Relaxed structures from a DFT study of one Ta atom on free-standing pristine monolayer 1T-SnS2

They can include metastable forms and reference structures, such as a clean host or a free molecule. Learned potentials proposed many of the starting structures, and made any amorphous part.

A slab (S32Sn16Ta, net moment 3 μB), relaxed in r2SCAN+rVV10:
49
Lattice="14.6204 0 0 -7.3102 12.6617 0 0 0 17" pbc="T T F"
S 1.044 2.756 6.735
S 11.747 2.757 6.742
S 6.398 11.971 6.771
S 2.761 5.84 6.947
S 6.392 5.784 6.92
S 10.029 5.839 6.943
S 4.538 8.947 6.949
S 8.25 8.947 6.945
S 4.614 2.636 6.964
S 8.176 2.634 6.964
S -0.92 5.752 7.034
S -2.745 8.979 7.029
S 0.913 8.98 7.031
S -4.6 12.112 7.03
S -0.916 12.124 7.035
S 2.759 12.112 7.03
Sn -0.912 1.605 7.539
Sn 2.812 1.623 8.446
Sn 9.976 1.619 8.447
Sn 0.997 4.796 8.421
Sn 4.594 4.76 8.415
Sn 8.196 4.759 8.413
Sn 11.791 4.798 8.418
Sn 6.394 7.886 8.404
Sn 4.556 10.989 8.429
Sn 8.231 10.986 8.425
Sn 6.394 1.581 8.472
Sn -0.916 7.918 8.519
Sn 2.741 7.912 8.458
Sn 10.047 7.912 8.455
Sn -2.738 11.076 8.52
Sn 0.905 11.076 8.52
S 6.394 3.704 9.902
S 2.766 3.76 9.921
S 10.033 3.761 9.919
S -2.797 6.839 9.945
S 0.965 6.841 9.947
S 4.572 6.853 9.89
S 8.218 6.853 9.888
S 6.401 10.014 9.906
S 4.603 0.55 9.964
S 8.184 0.546 9.964
S -4.595 9.987 9.951
S -0.915 10.034 9.995
S 2.757 9.987 9.954
Ta -0.912 1.596 10.244
S 1.025 0.419 10.264
S 11.767 0.428 10.259
S -0.919 3.873 10.265

A slab (S32Sn16Ta, net moment 1 μB), relaxed in r2SCAN+rVV10:
49
Lattice="14.6204 0 0 -7.3102 12.6617 0 0 0 17" pbc="T T F"
S 6.392 12.137 6.463
S 1.057 2.659 7.163
S 11.733 2.659 7.163
S -0.916 5.811 7.188
S 4.622 8.833 7.162
S 8.167 8.835 7.163
S -2.737 8.967 7.188
S 0.906 8.966 7.188
S -4.481 12.251 7.164
S 2.649 12.251 7.162
S 4.566 2.639 7.321
S 8.222 2.639 7.32
S 2.747 5.8 7.263
S 6.394 5.805 7.321
S 10.042 5.8 7.263
S -0.916 12.144 7.262
Sn -0.916 1.589 8.18
Sn -6.391 11.076 8.184
Sn 4.563 11.077 8.176
Sn -0.916 7.915 8.647
Sn -2.727 4.768 8.698
Sn 0.895 4.768 8.698
Sn -4.547 7.919 8.697
Sn 2.716 7.92 8.698
Sn -2.735 11.057 8.698
Sn 0.904 11.057 8.698
Sn 2.753 1.592 8.814
Sn 6.394 1.584 8.771
Sn 10.035 1.592 8.812
Sn 4.567 4.749 8.772
Sn 8.222 4.749 8.771
Sn 6.395 7.899 8.814
S -0.916 3.614 10.004
S -4.64 10.065 10.005
S 2.809 10.065 10.003
Ta 6.394 12.135 10.046
S 4.579 0.494 10.21
S 8.211 0.495 10.21
S 2.715 3.721 10.21
S 6.394 3.694 10.243
S 10.073 3.72 10.21
S -2.72 6.873 10.151
S 0.889 6.873 10.151
S 4.532 6.867 10.21
S 8.257 6.867 10.21
S -0.916 9.998 10.151
S 1.055 0.61 10.537
S 11.733 0.61 10.534
S 6.393 9.858 10.536

A slab (S32Sn16Ta, net moment 1 μB), relaxed in r2SCAN+rVV10:
49
Lattice="14.6204 0 0 -7.3102 12.6617 0 0 0 17" pbc="T T F"
S -4.608 12.155 6.463
S 0.73 2.681 7.166
S 4.674 2.681 7.166
S 2.702 5.832 7.19
S -2.835 8.856 7.161
S 8.239 8.856 7.161
S 0.881 8.988 7.187
S 4.523 8.987 7.187
S -0.863 12.273 7.163
S 6.267 12.273 7.162
S 8.184 2.661 7.322
S 11.841 2.661 7.322
S -0.96 5.821 7.264
S 6.364 5.821 7.264
S 10.012 5.825 7.319
S 2.702 12.167 7.263
Sn 2.702 1.611 8.183
Sn -2.776 11.099 8.179
Sn 8.18 11.099 8.179
Sn 2.702 7.936 8.647
Sn 0.891 4.789 8.701
Sn 4.512 4.789 8.701
Sn -0.929 7.942 8.697
Sn 6.333 7.942 8.697
Sn 0.881 11.078 8.696
Sn 4.523 11.078 8.696
Sn 6.371 1.613 8.815
Sn 10.012 1.606 8.772
Sn 13.654 1.613 8.815
Sn 8.185 4.771 8.772
Sn 11.84 4.771 8.772
Sn 10.012 7.92 8.81
S 2.702 3.635 10.008
S -1.023 10.087 10.003
S 6.427 10.087 10.002
Ta -4.608 12.156 10.047
S 2.702 10.02 10.149
S 8.196 0.516 10.21
S 11.828 0.516 10.21
S -0.929 3.743 10.211
S 6.333 3.743 10.211
S 10.012 3.716 10.243
S -2.746 6.889 10.209
S 0.897 6.896 10.151
S 4.507 6.896 10.151
S 8.15 6.889 10.209
S 0.728 0.629 10.537
S 4.675 0.63 10.537
S -4.607 9.879 10.533

A slab (S32Sn16Ta, net moment 3 μB), relaxed in r2SCAN+rVV10:
49
Lattice="14.6204 0 0 -7.3102 12.6617 0 0 0 17" pbc="T T F"
S 6.393 12.149 6.459
S 1.058 2.661 7.165
S 11.732 2.661 7.163
S -0.916 5.811 7.192
S 4.625 8.834 7.162
S 8.168 8.835 7.167
S -2.739 8.965 7.192
S 0.904 8.964 7.187
S -4.481 12.249 7.168
S 2.65 12.252 7.16
S 4.566 2.639 7.324
S 8.22 2.641 7.321
S 2.747 5.798 7.266
S 6.395 5.805 7.325
S 10.042 5.8 7.267
S -0.917 12.145 7.263
Sn 13.705 1.583 8.167
Sn -6.389 11.073 8.193
Sn 4.563 11.077 8.178
Sn -0.915 7.914 8.65
Sn -2.726 4.766 8.702
Sn 0.894 4.767 8.703
Sn -4.545 7.918 8.703
Sn 2.715 7.92 8.697
Sn -2.734 11.056 8.7
Sn 0.905 11.056 8.695
Sn 2.753 1.591 8.817
Sn 6.394 1.584 8.773
Sn 10.034 1.592 8.811
Sn 4.567 4.75 8.775
Sn 8.222 4.75 8.774
Sn 6.394 7.9 8.817
S -0.916 3.61 10.005
S -4.639 10.064 10.009
S 2.81 10.066 10.001
Ta 6.392 12.133 10.046
S 4.579 0.494 10.213
S 8.212 0.494 10.208
S 2.715 3.72 10.214
S 6.395 3.693 10.246
S 10.073 3.719 10.212
S -2.719 6.872 10.155
S 0.889 6.874 10.153
S 4.53 6.868 10.212
S 8.258 6.867 10.214
S -0.914 9.999 10.152
S 1.052 0.614 10.535
S 11.734 0.614 10.532
S 6.392 9.858 10.541

A slab (S32Sn16Ta, net moment 3 μB), relaxed in r2SCAN+rVV10:
49
Lattice="14.6204 0 0 -7.3102 12.6617 0 0 0 17" pbc="T T F"
S 8.138 2.687 5.992
S 11.86 2.703 5.954
S -0.923 5.803 6.034
S 10.035 5.79 6.019
S 8.223 8.894 6.014
S -2.742 8.969 5.99
S 0.91 8.978 6.035
S 6.578 12.029 5.972
S 2.675 12.118 5.953
S -4.505 12.172 6.014
S -0.91 12.154 6.019
S 4.53 2.677 6.054
S 2.713 5.82 6.1
S 6.343 5.816 6.054
S 0.847 2.605 6.155
S 4.563 9.042 6.156
Sn -6.276 11.009 7.35
Sn 9.931 1.653 7.394
Sn 13.542 1.668 7.449
Sn 4.414 11.181 7.447
Sn 2.752 1.61 7.533
Sn 6.358 1.592 7.504
Sn -2.758 4.786 7.508
Sn 8.197 4.777 7.505
Sn -4.549 7.894 7.471
Sn -0.929 7.922 7.481
Sn 6.378 7.89 7.534
Sn -2.715 11.072 7.47
Sn 0.872 11.075 7.509
Sn 0.868 4.778 7.574
Sn 4.533 4.769 7.552
Sn 2.693 7.939 7.576
S -4.553 10.016 8.906
S 4.574 0.532 8.969
S 8.18 0.524 8.961
S 2.713 3.706 9.018
S 6.382 3.701 8.969
S 10.033 3.732 8.962
S -0.975 3.8 9.004
S -2.769 6.88 8.962
S 0.885 6.875 9.009
S 4.543 6.876 9.02
S 8.223 6.851 8.971
S -0.947 10.037 8.961
S 2.617 10.025 9.003
S 1.133 0.337 9.249
S 6.673 9.93 9.249
Ta 6.198 12.248 9.317
S 12.41 0.22 11.047

A slab (S32Sn16Ta, net moment 3 μB), relaxed in r2SCAN+rVV10:
49
Lattice="14.6204 0 0 -7.3102 12.6617 0 0 0 17" pbc="T T F"
S 6.262 12.082 5.282
S 7.969 2.804 5.574
S 2.61 12.235 5.589
S 8.182 8.856 5.707
S 11.824 2.675 5.802
S 9.995 5.837 5.784
S 6.269 5.882 5.797
S -2.812 9.02 5.838
S 0.825 8.972 5.777
S 4.475 8.957 5.777
S -0.987 12.185 5.753
S -4.469 12.311 5.757
S 4.383 2.705 5.862
S -0.966 5.819 5.867
S 2.593 5.812 5.896
S 0.721 2.552 6.119
Sn 8.076 11.201 6.622
Sn 9.779 1.762 6.831
Sn 4.548 11.191 6.974
Sn 6.287 1.652 7.195
Sn 8.115 4.842 7.214
Sn 0.868 11.123 7.174
Sn 4.461 4.815 7.318
Sn 11.808 4.782 7.295
Sn 9.986 7.918 7.252
Sn -0.977 7.954 7.297
Sn 2.649 7.976 7.303
Sn 6.312 7.961 7.262
Sn -2.764 11.15 7.272
Sn 0.802 4.768 7.438
Sn 2.671 1.633 7.454
Sn 13.472 1.528 7.602
S 8.289 0.649 8.544
S 9.928 3.639 8.605
S 2.652 10.144 8.649
S 6.356 3.732 8.694
S -2.842 6.902 8.744
S 8.14 6.906 8.723
S -0.938 10.111 8.71
S 4.617 0.583 8.77
S 0.841 6.949 8.801
S 4.511 6.932 8.76
S 2.703 3.777 8.872
S -1.076 3.857 8.899
S 6.172 9.99 8.928
S -4.39 9.931 8.973
S 1.185 0.703 9.367
Ta 8.222 11.051 9.576
S 8.122 10.786 11.718

A slab (S32Sn16Ta, net moment 3 μB), relaxed in r2SCAN+rVV10:
49
Lattice="14.6204 0 0 -7.3102 12.6617 0 0 0 17" pbc="T T F"
S 4.633 2.661 6.247
S 8.156 2.662 6.248
S 4.542 8.932 6.244
S 8.247 8.93 6.242
S 6.394 12.155 6.231
S 0.882 2.64 6.276
S 11.907 2.639 6.278
S -0.914 5.769 6.337
S 2.76 5.834 6.269
S 6.394 5.801 6.258
S 10.027 5.834 6.268
S -2.739 8.959 6.318
S 0.908 8.959 6.319
S -4.553 12.091 6.276
S -0.915 12.134 6.3
S 2.725 12.091 6.279
Ta 13.705 1.572 7.345
Sn 2.833 1.619 7.703
Sn 9.955 1.62 7.705
Sn 4.589 4.766 7.742
Sn 8.199 4.766 7.742
Sn 6.394 7.905 7.727
Sn 4.541 11 7.692
Sn 8.248 11 7.687
Sn 6.394 1.587 7.752
Sn 0.987 4.796 7.756
Sn 11.8 4.796 7.755
Sn -0.916 7.909 7.795
Sn 2.74 7.915 7.763
Sn 10.049 7.914 7.761
Sn -2.734 11.076 7.768
Sn 0.903 11.077 7.77
S 0.784 0.607 9.048
S 12.006 0.608 9.051
S -0.916 3.528 9.104
S 4.593 0.54 9.227
S 8.196 0.541 9.228
S 2.774 3.744 9.232
S 6.394 3.7 9.215
S 10.012 3.745 9.233
S 4.573 6.869 9.211
S 8.215 6.87 9.211
S -4.584 10.019 9.226
S 2.753 10.02 9.229
S 6.394 10.047 9.189
S -2.771 6.857 9.255
S 0.938 6.856 9.256
S -0.917 10.037 9.253
Sn 13.708 1.518 10.769

A slab (S32Sn16Ta, net moment 3 μB), relaxed in r2SCAN+rVV10:
49
Lattice="14.6204 0 0 -7.3102 12.6617 0 0 0 17" pbc="T T F"
S 6.609 12.012 6.727
S 11.576 2.688 7.095
S 2.547 12.372 7.096
S 4.578 2.651 7.23
S 6.39 5.787 7.23
S 10.03 5.797 7.227
S -2.699 8.944 7.195
S 8.234 8.893 7.171
S -4.499 12.164 7.171
S -0.92 12.156 7.226
S 1.036 2.709 7.272
S 8.15 2.68 7.295
S -0.856 5.789 7.254
S 2.754 5.795 7.269
S 4.569 8.825 7.27
S 0.955 8.926 7.253
Ta 12.07 0.418 7.59
Sn -6.347 11.05 8.54
Sn 2.813 1.587 8.694
Sn 6.316 1.588 8.728
Sn -2.735 4.762 8.708
Sn 8.179 4.814 8.728
Sn 6.428 7.848 8.693
Sn -4.54 7.9 8.651
Sn -0.895 7.902 8.685
Sn -2.715 11.06 8.65
Sn 0.905 11.066 8.708
Sn 4.573 4.745 8.76
Sn 0.97 4.783 8.752
Sn 2.739 7.846 8.751
Sn 4.606 10.728 8.948
Sn -0.593 1.725 8.952
Sn 9.731 1.767 8.964
S 11.57 0.705 10.121
S -4.557 10.017 10.077
S 1.063 0.414 10.197
S 4.54 0.502 10.176
S 2.761 3.666 10.219
S 6.38 3.702 10.212
S -2.722 6.874 10.156
S 0.912 6.859 10.217
S 4.602 6.855 10.218
S 8.231 6.895 10.176
S -0.918 9.999 10.155
S 6.568 9.951 10.195
S 8.053 0.53 10.265
S -0.855 3.763 10.273
S 9.964 3.838 10.265
S 2.71 9.938 10.271

A slab (S32Sn16Ta, net moment 3 μB), relaxed in r2SCAN+rVV10:
49
Lattice="14.6204 0 0 -7.3102 12.6617 0 0 0 17" pbc="T T F"
S 11.878 2.019 5.953
Ta 11.877 0.754 7.685
S 2.795 11.847 7.753
S 6.339 11.848 7.751
S 0.973 2.743 7.996
S 4.567 2.67 7.992
S 8.16 2.743 7.997
S -0.889 5.838 8.038
S 2.744 5.84 8.039
S 6.389 5.839 8.038
S 10.023 5.839 8.037
S -2.743 8.985 8.03
S 0.906 8.966 8.032
S 8.229 8.967 8.03
S -4.575 12.165 7.981
S -0.912 12.165 7.982
S 4.567 8.951 8.096
Sn 2.742 1.636 9.427
Sn 6.391 1.636 9.428
Sn -2.743 11.12 9.448
Sn 0.936 4.781 9.49
Sn 4.567 4.765 9.518
Sn 8.197 4.781 9.491
Sn -4.581 7.95 9.494
Sn -0.905 7.95 9.495
Sn 2.732 7.886 9.534
Sn 6.402 7.886 9.531
Sn -6.369 11.083 9.466
Sn 0.882 11.083 9.468
Sn -0.923 1.766 9.553
Sn 10.057 1.765 9.553
Sn -2.744 4.887 9.607
Sn 4.567 10.938 9.653
S 0.852 0.567 10.846
S 8.283 0.567 10.848
S 4.567 0.56 10.902
S -4.556 10.076 10.945
S -0.93 10.076 10.946
S 11.878 0.317 11.03
S -0.868 3.739 11.046
S 2.732 3.702 10.965
S 6.401 3.702 10.966
S 10.002 3.739 11.047
S 0.891 6.864 10.982
S 4.567 6.86 11.011
S 8.242 6.864 10.981
S -2.743 6.957 11.009
S 2.674 9.986 10.988
S 6.461 9.986 10.986

A slab (S32Sn16Ta, net moment 3 μB), relaxed in r2SCAN+rVV10:
49
Lattice="14.6204 0 0 -7.3102 12.6617 0 0 0 17" pbc="T T F"
S 8.184 8.853 6.038
S 8.086 2.705 6.077
S -2.737 8.917 6.087
S 0.876 8.919 6.136
S 2.619 12.148 6.076
S -4.486 12.238 6.076
S -0.938 12.162 6.103
S 4.534 2.68 6.21
S -0.926 5.697 6.242
S 10.044 5.738 6.158
S 2.725 5.805 6.244
S 6.341 5.856 6.207
S 4.529 8.98 6.22
S 11.917 2.503 6.387
S 0.902 2.663 6.392
S 13.908 0.001 6.574
Sn -6.144 10.919 7.279
Sn 9.903 1.699 7.425
Sn -2.712 11.06 7.546
Sn 6.342 1.611 7.621
Sn 8.186 4.787 7.632
Sn -0.944 7.846 7.605
Sn 10.092 7.834 7.558
Sn 0.81 11.049 7.566
Sn 4.222 11.01 7.612
Sn 2.709 1.686 7.69
Sn 11.862 4.613 7.687
Sn 4.543 4.782 7.707
Sn 2.669 7.869 7.664
Sn 6.36 7.927 7.69
Sn 0.901 4.684 7.765
Ta 6.438 12.221 8.818
S 8.261 0.541 9.005
S -4.53 9.989 8.971
S 4.555 0.508 9.065
S 6.396 3.701 9.113
S 9.943 3.652 9.11
S -2.796 6.849 9.073
S 0.896 6.875 9.129
S 8.235 6.892 9.082
S -0.969 10.018 9.051
S 2.524 9.965 9.131
S 4.546 6.912 9.165
S 2.793 3.717 9.254
S -0.945 4.1 9.445
S 6.617 9.948 9.396
S 1.091 0.543 9.716
S 12.119 0.717 9.989
Sn -0.597 2.119 10.962

A slab (S32Sn16Ta, net moment 3 μB), relaxed in r2SCAN+rVV10:
49
Lattice="14.6204 0 0 -7.3102 12.6617 0 0 0 17" pbc="T T F"
S -0.939 5.833 6.243
S 6.382 5.793 6.23
S 9.972 5.811 6.219
S 8.194 8.892 6.22
S -4.553 12.092 6.243
S 0.822 2.583 6.335
S 4.548 2.609 6.287
S 8.18 2.594 6.312
S 2.708 5.795 6.287
S -2.769 8.95 6.268
S 4.511 8.949 6.313
S 0.894 8.955 6.317
S -0.933 12.119 6.317
S 2.723 12.12 6.343
S 11.892 2.582 6.359
S 6.358 12.169 6.359
Ta 13.647 1.545 7.581
Sn 2.743 1.509 7.678
Sn 8.183 4.716 7.734
Sn 0.853 4.782 7.679
Sn 4.606 4.767 7.671
Sn 11.759 4.809 7.692
Sn -0.951 7.912 7.748
Sn 6.351 7.89 7.735
Sn 10.014 7.889 7.709
Sn 8.22 10.941 7.693
Sn -2.759 11.043 7.748
Sn 6.375 1.553 7.783
Sn 10.007 1.553 7.84
Sn 2.707 7.906 7.783
Sn 0.891 11.063 7.801
Sn 4.523 11.052 7.84
S 0.791 0.542 9.138
S -0.96 3.576 9.14
S 4.523 0.502 9.22
S 11.961 0.572 9.19
S 6.342 3.683 9.212
S 9.965 3.708 9.238
S 0.871 6.828 9.22
S 4.535 6.813 9.212
S 8.186 6.834 9.177
S -2.807 6.87 9.202
S 6.367 9.938 9.239
S -4.588 9.957 9.202
S -0.966 9.991 9.24
S 8.162 0.515 9.286
S 2.619 3.621 9.286
S 2.702 9.972 9.286
Sn 0.788 2.562 10.781
